Relaxed structures from a DFT study of these cases:
- the etch step (*Si)2Si(OH)2 + H2O2(g) → (*Si)Si(OH)3 + *Si(OH) (H2O2 breaking the Si-Si back bond; once the site has reacted with 1 H2O) on Si(111), with one H on each top Si atom
- the etch step H2O2(g) → H2O (near the surface, with no covalent bond to it) + O (on its neighbour Si and the site's own Si), with the surface's Si-Si (the named bond) parted (the first reaction of H2O2 near the Si-Si back bond of (*Si)2Si(OH)2; once the site has reacted with 1 H2O) on Si(111), with one H on each top Si atom

They can include metastable forms and reference structures, such as a clean host or a free molecule. Learned potentials proposed many of the starting structures, and made any amorphous part.

A slab (H22O4Si54), relaxed in r2SCAN+rVV10 with the first 27 atoms held:
80
Lattice="11.531 0 0 -5.7655 9.9861 0 0 0 25" pbc="T T F"
H 1.922 1.11 6
H 5.765 1.11 6
H 9.609 1.11 6
H 0 4.438 6
H 3.844 4.438 6
H 7.687 4.438 6
H -1.922 7.767 6
H 1.922 7.767 6
H 5.766 7.767 6
Si 1.922 1.11 7.496
Si 5.765 1.11 7.496
Si 9.609 1.11 7.496
Si 0 4.438 7.496
Si 3.844 4.438 7.496
Si 7.687 4.438 7.496
Si -1.922 7.767 7.496
Si 1.922 7.767 7.496
Si 5.766 7.767 7.496
Si 0 0 8.28
Si 3.844 0 8.28
Si 7.687 0 8.28
Si -1.922 3.329 8.28
Si 1.922 3.329 8.28
Si 5.766 3.329 8.28
Si -3.844 6.657 8.28
Si 0 6.657 8.28
Si 3.844 6.657 8.28
Si 5.75 3.33 10.641
Si 9.61 3.316 10.62
Si 0.034 6.646 10.633
Si 3.853 6.645 10.636
Si -3.79 6.687 10.579
Si 1.912 9.983 10.622
Si 5.752 9.984 10.628
Si 3.826 0.07 10.658
Si 1.923 3.332 10.659
Si 5.842 5.576 11.309
Si -0.004 2.213 11.428
Si 7.682 2.217 11.398
Si -1.902 5.542 11.365
Si -3.848 8.881 11.39
Si -0.03 8.881 11.361
Si 3.829 8.864 11.407
Si 1.949 5.532 11.507
Si 3.827 2.284 11.584
Si 5.893 5.469 13.614
Si 7.681 2.178 13.741
Si -1.911 5.514 13.691
Si -3.939 8.748 13.724
Si -0.109 8.892 13.684
Si -0.015 2.16 13.781
H 4.782 4.511 13.785
Si 3.785 8.822 13.756
Si 1.736 5.636 13.901
Si 3.755 2.169 14.025
Si 5.757 1.065 14.494
Si 9.587 1.052 14.521
Si 7.748 4.397 14.486
Si 5.674 7.629 14.497
Si -1.976 7.717 14.486
Si 1.775 7.868 14.517
Si 1.833 0.928 14.554
Si -0.095 4.372 14.58
O 2.999 5.115 14.903
H 3.674 5.772 15.127
H 1.701 0.822 16.037
H 5.973 0.901 15.973
H 9.57 1.061 16.018
Si 3.554 3.463 16.041
H -0.341 4.446 16.043
H 7.745 4.454 15.98
H 5.713 7.619 15.991
H -1.946 7.722 15.981
H 1.772 7.907 16.013
O 4.733 4.573 16.438
O 2.025 3.686 16.628
H 4.714 1.675 16.901
O 3.937 2.207 17.094
H 5.269 4.281 17.179
H 1.812 3.003 17.272

A slab (H22O4Si54), relaxed in r2SCAN+rVV10 with the first 27 atoms held:
80
Lattice="11.531 0 0 -5.7655 9.9861 0 0 0 27.5" pbc="T T F"
H 1.922 1.11 6
H 5.765 1.11 6
H 9.609 1.11 6
H 0 4.438 6
H 3.844 4.438 6
H 7.687 4.438 6
H -1.922 7.767 6
H 1.922 7.767 6
H 5.766 7.767 6
Si 1.922 1.11 7.496
Si 5.765 1.11 7.496
Si 9.609 1.11 7.496
Si 0 4.438 7.496
Si 3.844 4.438 7.496
Si 7.687 4.438 7.496
Si -1.922 7.767 7.496
Si 1.922 7.767 7.496
Si 5.766 7.767 7.496
Si 0 0 8.28
Si 3.844 0 8.28
Si 7.687 0 8.28
Si -1.922 3.329 8.28
Si 1.922 3.329 8.28
Si 5.766 3.329 8.28
Si -3.844 6.657 8.28
Si 0 6.657 8.28
Si 3.844 6.657 8.28
Si 1.918 3.325 10.646
Si 5.763 3.341 10.632
Si 9.597 3.318 10.627
Si 0.033 6.643 10.647
Si 3.853 6.647 10.63
Si -3.783 6.695 10.58
Si 1.909 9.979 10.63
Si 5.751 9.98 10.628
Si 3.848 0.04 10.651
Si 5.845 5.592 11.299
Si -0.012 2.211 11.415
Si 7.671 2.21 11.418
Si -1.911 5.542 11.389
Si -3.842 8.891 11.396
Si -0.013 8.868 11.423
Si 3.828 8.865 11.414
Si 3.839 2.262 11.5
Si 1.953 5.522 11.489
H 4.515 4.801 13.617
Si 5.803 5.56 13.606
Si -2.024 5.525 13.726
Si -3.915 8.801 13.736
Si -0.051 2.187 13.764
Si 7.631 2.183 13.771
Si -0.051 8.847 13.776
Si 3.786 8.844 13.766
Si 3.774 2.177 13.889
Si 1.863 5.491 13.872
Si 1.843 1.002 14.52
Si 9.558 1.078 14.529
Si -0.131 4.426 14.498
Si 7.609 4.402 14.511
Si -1.981 7.73 14.518
Si 5.691 7.704 14.505
Si 5.724 1.066 14.574
Si 1.866 7.738 14.553
Si 3.323 4.125 15.174
H 1.79 0.948 16.015
H 9.574 1.083 16.025
H -0.207 4.415 15.996
H 7.609 4.469 16
O 4.581 4.813 15.975
H -1.991 7.718 16.013
H 5.73 7.664 15.998
H 5.789 1.04 16.067
H 1.879 7.804 16.052
H 1.553 3.261 16.366
O 2.417 3.658 16.511
H 4.331 5.26 16.812
H 2.995 6.867 17.851
H 2.483 4.597 18.065
O 3.57 6.141 18.131
O 2.621 5.256 18.778

A slab (H22O4Si54), relaxed in r2SCAN+rVV10 with the first 27 atoms held:
80
Lattice="11.531 0 0 -5.7655 9.9861 0 0 0 27.5" pbc="T T F"
H 1.922 1.11 6
H 5.765 1.11 6
H 9.609 1.11 6
H 0 4.438 6
H 3.844 4.438 6
H 7.687 4.438 6
H -1.922 7.767 6
H 1.922 7.767 6
H 5.766 7.767 6
Si 1.922 1.11 7.496
Si 5.765 1.11 7.496
Si 9.609 1.11 7.496
Si 0 4.438 7.496
Si 3.844 4.438 7.496
Si 7.687 4.438 7.496
Si -1.922 7.767 7.496
Si 1.922 7.767 7.496
Si 5.766 7.767 7.496
Si 0 0 8.28
Si 3.844 0 8.28
Si 7.687 0 8.28
Si -1.922 3.329 8.28
Si 1.922 3.329 8.28
Si 5.766 3.329 8.28
Si -3.844 6.657 8.28
Si 0 6.657 8.28
Si 3.844 6.657 8.28
Si 3.851 0.039 10.648
Si 1.919 3.326 10.645
Si 5.764 3.34 10.631
Si 9.596 3.319 10.627
Si 0.032 6.641 10.647
Si 3.849 6.648 10.632
Si -3.786 6.692 10.582
Si 1.91 9.978 10.63
Si 5.751 9.981 10.628
Si 5.839 5.591 11.304
Si -0.012 2.214 11.412
Si 7.672 2.21 11.418
Si -1.912 5.541 11.393
Si -3.84 8.891 11.39
Si -0.011 8.867 11.419
Si 3.83 8.865 11.417
Si 3.841 2.261 11.496
Si 1.951 5.521 11.493
Si 5.812 5.573 13.614
H 4.513 4.83 13.658
Si -2.017 5.52 13.732
Si -3.906 8.801 13.728
Si -0.052 2.194 13.761
Si 7.634 2.181 13.771
Si -0.043 8.845 13.769
Si 3.788 8.843 13.769
Si 3.785 2.191 13.885
Si 1.853 5.5 13.877
Si 1.85 1.008 14.489
Si 9.562 1.077 14.527
Si -0.127 4.423 14.521
Si 7.61 4.4 14.513
Si -1.974 7.73 14.512
Si 5.702 7.718 14.51
Si 5.727 1.062 14.569
Si 1.869 7.742 14.565
Si 3.32 4.146 15.169
H 1.794 0.957 15.991
H 9.583 1.086 16.023
H -0.206 4.41 16.014
H 7.599 4.462 16.004
O 4.509 4.941 15.986
H -1.988 7.724 16.008
H 5.761 7.689 16
H 5.793 1.028 16.061
H 1.876 7.81 16.059
H 1.797 2.898 16.364
O 2.433 3.608 16.499
H 4.562 4.742 16.94
H 3.354 3.663 18.026
O 4.998 2.745 18.145
O 4.167 3.872 18.539
H 5.039 2.257 18.978

A slab (H22O4Si54), relaxed in r2SCAN+rVV10 with the first 27 atoms held:
80
Lattice="11.531 0 0 -5.7655 9.9861 0 0 0 27.5" pbc="T T F"
H 1.922 1.11 6
H 5.765 1.11 6
H 9.609 1.11 6
H 0 4.438 6
H 3.844 4.438 6
H 7.687 4.438 6
H -1.922 7.767 6
H 1.922 7.767 6
H 5.766 7.767 6
Si 1.922 1.11 7.496
Si 5.765 1.11 7.496
Si 9.609 1.11 7.496
Si 0 4.438 7.496
Si 3.844 4.438 7.496
Si 7.687 4.438 7.496
Si -1.922 7.767 7.496
Si 1.922 7.767 7.496
Si 5.766 7.767 7.496
Si 0 0 8.28
Si 3.844 0 8.28
Si 7.687 0 8.28
Si -1.922 3.329 8.28
Si 1.922 3.329 8.28
Si 5.766 3.329 8.28
Si -3.844 6.657 8.28
Si 0 6.657 8.28
Si 3.844 6.657 8.28
Si 3.85 0.031 10.645
Si 11.519 0.003 10.63
Si 1.914 3.325 10.648
Si 5.76 3.324 10.629
Si 9.605 3.318 10.63
Si 0.034 6.643 10.648
Si -3.793 6.69 10.581
Si 3.834 6.654 10.631
Si 1.912 9.978 10.63
Si 5.82 5.58 11.273
Si -0.009 2.214 11.444
Si 7.678 2.211 11.415
Si -1.914 5.544 11.384
Si -3.844 8.889 11.387
Si -0.008 8.869 11.424
Si 3.834 8.87 11.419
Si 3.833 2.251 11.488
Si 1.949 5.519 11.507
Si 5.848 5.607 13.572
Si -1.974 5.539 13.718
Si -3.887 8.833 13.723
Si -0.035 2.207 13.804
Si 7.644 2.185 13.767
H 4.571 4.863 13.795
Si -0.03 8.851 13.777
Si 3.796 8.857 13.772
Si 3.782 2.179 13.868
Si 1.869 5.51 13.898
Si 1.86 1.017 14.543
Si 9.572 1.088 14.54
Si 7.648 4.418 14.469
Si -1.969 7.743 14.51
Si 5.726 7.743 14.493
Si 5.73 1.075 14.559
Si -0.115 4.436 14.563
Si 1.885 7.753 14.576
Si 3.249 4.073 15.198
H 5.316 4.777 15.948
H 1.848 0.881 16.03
H 9.558 1.084 16.035
H -0.288 4.487 16.039
H 7.582 4.493 15.966
H -1.987 7.73 16.006
H 5.771 7.658 15.985
H 5.787 1.062 16.056
H 1.895 7.826 16.069
O 2.134 3.558 16.285
O 4.423 4.605 16.264
H 2.465 3.162 17.118
H 4.329 4.176 18.015
H 3.915 1.942 18.625
O 3.308 2.694 18.596
O 4.198 3.795 18.909

A slab (H22O4Si54), relaxed in r2SCAN+rVV10 with the first 27 atoms held:
80
Lattice="11.531 0 0 -5.7655 9.9861 0 0 0 27.5" pbc="T T F"
H 1.922 1.11 6
H 5.765 1.11 6
H 9.609 1.11 6
H 0 4.438 6
H 3.844 4.438 6
H 7.687 4.438 6
H -1.922 7.767 6
H 1.922 7.767 6
H 5.766 7.767 6
Si 1.922 1.11 7.496
Si 5.765 1.11 7.496
Si 9.609 1.11 7.496
Si 0 4.438 7.496
Si 3.844 4.438 7.496
Si 7.687 4.438 7.496
Si -1.922 7.767 7.496
Si 1.922 7.767 7.496
Si 5.766 7.767 7.496
Si 0 0 8.28
Si 3.844 0 8.28
Si 7.687 0 8.28
Si -1.922 3.329 8.28
Si 1.922 3.329 8.28
Si 5.766 3.329 8.28
Si -3.844 6.657 8.28
Si 0 6.657 8.28
Si 3.844 6.657 8.28
Si 3.846 0.039 10.648
Si 11.521 0 10.627
Si 1.915 3.326 10.649
Si 5.76 3.336 10.633
Si 9.603 3.317 10.629
Si 0.031 6.644 10.646
Si 3.849 6.648 10.631
Si -3.787 6.689 10.58
Si 1.91 9.981 10.629
Si 5.837 5.587 11.302
Si -0.009 2.211 11.434
Si 7.674 2.212 11.416
Si -1.912 5.541 11.387
Si -3.842 8.886 11.388
Si -0.013 8.87 11.417
Si 3.834 8.868 11.406
Si 3.835 2.258 11.5
Si 1.949 5.526 11.493
Si 5.82 5.566 13.61
H 4.542 4.799 13.679
Si -1.998 5.521 13.723
Si -3.906 8.814 13.724
Si -0.034 2.191 13.789
Si 7.64 2.186 13.768
Si -0.053 8.855 13.767
Si 3.8 8.854 13.755
Si 3.771 2.165 13.888
Si 1.862 5.496 13.879
Si 9.566 1.084 14.527
Si -0.12 4.423 14.531
Si 7.629 4.408 14.504
Si -1.98 7.729 14.505
Si 5.706 7.713 14.496
Si 1.874 7.753 14.522
Si 1.847 0.996 14.553
Si 5.731 1.073 14.567
Si 3.293 4.097 15.169
H 1.809 0.866 16.036
H 9.564 1.076 16.024
H -0.243 4.445 16.02
H 7.622 4.47 15.995
O 4.518 4.838 16.016
H -1.988 7.723 16.003
H 5.742 7.683 15.991
H 1.881 7.872 16.025
H 5.797 1.039 16.061
O 2.314 3.458 16.342
H 4.256 5.034 16.924
H 1.898 4.081 16.956
H 2.756 6.998 17.285
O 1.528 5.707 17.879
O 2.845 6.306 17.968
H 1.166 5.929 18.747

A slab (H22O4Si54), relaxed in r2SCAN+rVV10 with the first 27 atoms held:
80
Lattice="11.531 0 0 -5.7655 9.9861 0 0 0 25" pbc="T T F"
H 1.922 1.11 6
H 5.765 1.11 6
H 9.609 1.11 6
H 0 4.438 6
H 3.844 4.438 6
H 7.687 4.438 6
H -1.922 7.767 6
H 1.922 7.767 6
H 5.766 7.767 6
Si 1.922 1.11 7.496
Si 5.765 1.11 7.496
Si 9.609 1.11 7.496
Si 0 4.438 7.496
Si 3.844 4.438 7.496
Si 7.687 4.438 7.496
Si -1.922 7.767 7.496
Si 1.922 7.767 7.496
Si 5.766 7.767 7.496
Si 0 0 8.28
Si 3.844 0 8.28
Si 7.687 0 8.28
Si -1.922 3.329 8.28
Si 1.922 3.329 8.28
Si 5.766 3.329 8.28
Si -3.844 6.657 8.28
Si 0 6.657 8.28
Si 3.844 6.657 8.28
Si 5.75 3.33 10.641
Si 9.61 3.316 10.62
Si 0.034 6.646 10.633
Si 3.853 6.645 10.637
Si -3.79 6.687 10.579
Si 1.912 9.983 10.622
Si 5.752 9.983 10.628
Si 3.826 0.07 10.658
Si 1.923 3.331 10.659
Si 5.842 5.576 11.309
Si -0.005 2.213 11.428
Si 7.682 2.217 11.398
Si -1.902 5.541 11.365
Si -3.848 8.88 11.39
Si -0.03 8.881 11.361
Si 3.829 8.864 11.407
Si 1.949 5.531 11.507
Si 3.827 2.284 11.584
Si 5.894 5.467 13.613
Si 7.681 2.177 13.741
Si -1.91 5.513 13.69
Si -3.94 8.746 13.723
Si -0.109 8.892 13.684
Si -0.015 2.159 13.781
H 4.784 4.506 13.783
Si 3.784 8.821 13.755
Si 1.736 5.635 13.901
Si 3.755 2.169 14.024
Si 5.757 1.064 14.494
Si 9.587 1.052 14.521
Si 7.75 4.396 14.486
Si 5.673 7.628 14.497
Si -1.976 7.716 14.486
Si 1.775 7.867 14.517
Si 1.833 0.927 14.554
Si -0.094 4.371 14.58
O 3 5.116 14.903
H 3.681 5.77 15.116
H 1.701 0.822 16.037
H 5.972 0.901 15.972
H 9.57 1.06 16.017
Si 3.553 3.463 16.041
H -0.341 4.446 16.044
H 7.746 4.454 15.98
H 5.713 7.618 15.991
H -1.946 7.721 15.981
H 1.772 7.908 16.013
O 4.734 4.57 16.437
O 2.024 3.686 16.627
H 4.712 1.673 16.901
O 3.935 2.206 17.094
H 5.273 4.275 17.175
H 1.811 3.003 17.27

A slab (H22O4Si54), relaxed in r2SCAN+rVV10 with the first 27 atoms held:
80
Lattice="11.531 0 0 -5.7655 9.9861 0 0 0 25" pbc="T T F"
H 1.922 1.11 6
H 5.765 1.11 6
H 9.609 1.11 6
H 0 4.438 6
H 3.844 4.438 6
H 7.687 4.438 6
H -1.922 7.767 6
H 1.922 7.767 6
H 5.766 7.767 6
Si 1.922 1.11 7.496
Si 5.765 1.11 7.496
Si 9.609 1.11 7.496
Si 0 4.438 7.496
Si 3.844 4.438 7.496
Si 7.687 4.438 7.496
Si -1.922 7.767 7.496
Si 1.922 7.767 7.496
Si 5.766 7.767 7.496
Si 0 0 8.28
Si 3.844 0 8.28
Si 7.687 0 8.28
Si -1.922 3.329 8.28
Si 1.922 3.329 8.28
Si 5.766 3.329 8.28
Si -3.844 6.657 8.28
Si 0 6.657 8.28
Si 3.844 6.657 8.28
Si 5.746 3.328 10.644
Si 9.61 3.315 10.62
Si 0.035 6.646 10.634
Si -3.791 6.683 10.582
Si 3.86 6.651 10.63
Si 1.911 9.985 10.621
Si 5.753 9.982 10.626
Si 3.825 0.072 10.661
Si 1.929 3.328 10.659
Si 5.838 5.573 11.315
Si -0.001 2.211 11.422
Si 7.681 2.218 11.396
Si -1.902 5.54 11.369
Si -3.849 8.878 11.39
Si -0.031 8.881 11.358
Si 3.828 8.869 11.406
Si 1.963 5.533 11.486
Si 3.827 2.285 11.605
Si 5.861 5.465 13.622
Si 7.668 2.169 13.735
Si -1.947 5.523 13.699
Si -3.948 8.739 13.723
Si -0.113 8.904 13.676
Si -0.011 2.152 13.774
H 4.725 4.534 13.803
Si 3.781 8.833 13.755
Si 1.751 5.655 13.866
Si 3.765 2.142 14.06
Si 5.771 1.05 14.54
Si 9.583 1.064 14.52
Si -0.095 4.385 14.504
Si 7.719 4.385 14.489
Si 5.661 7.629 14.498
Si -1.976 7.727 14.487
Si 1.768 7.876 14.498
Si 1.831 0.915 14.559
O 2.921 5.121 14.958
H 3.666 5.713 15.131
H 1.681 0.807 16.041
H 6.017 0.881 15.996
H 9.571 1.073 16.015
H 7.728 4.445 15.982
H -0.221 4.458 15.995
H 5.702 7.618 15.993
H -1.947 7.731 15.983
H 1.761 7.889 15.995
Si 3.605 3.294 16.158
O 4.777 4.429 16.452
H 1.63 4.277 16.614
O 2.137 3.503 16.864
O 4.127 2.029 17.106
H 5.381 4.148 17.145
H 3.423 1.629 17.621
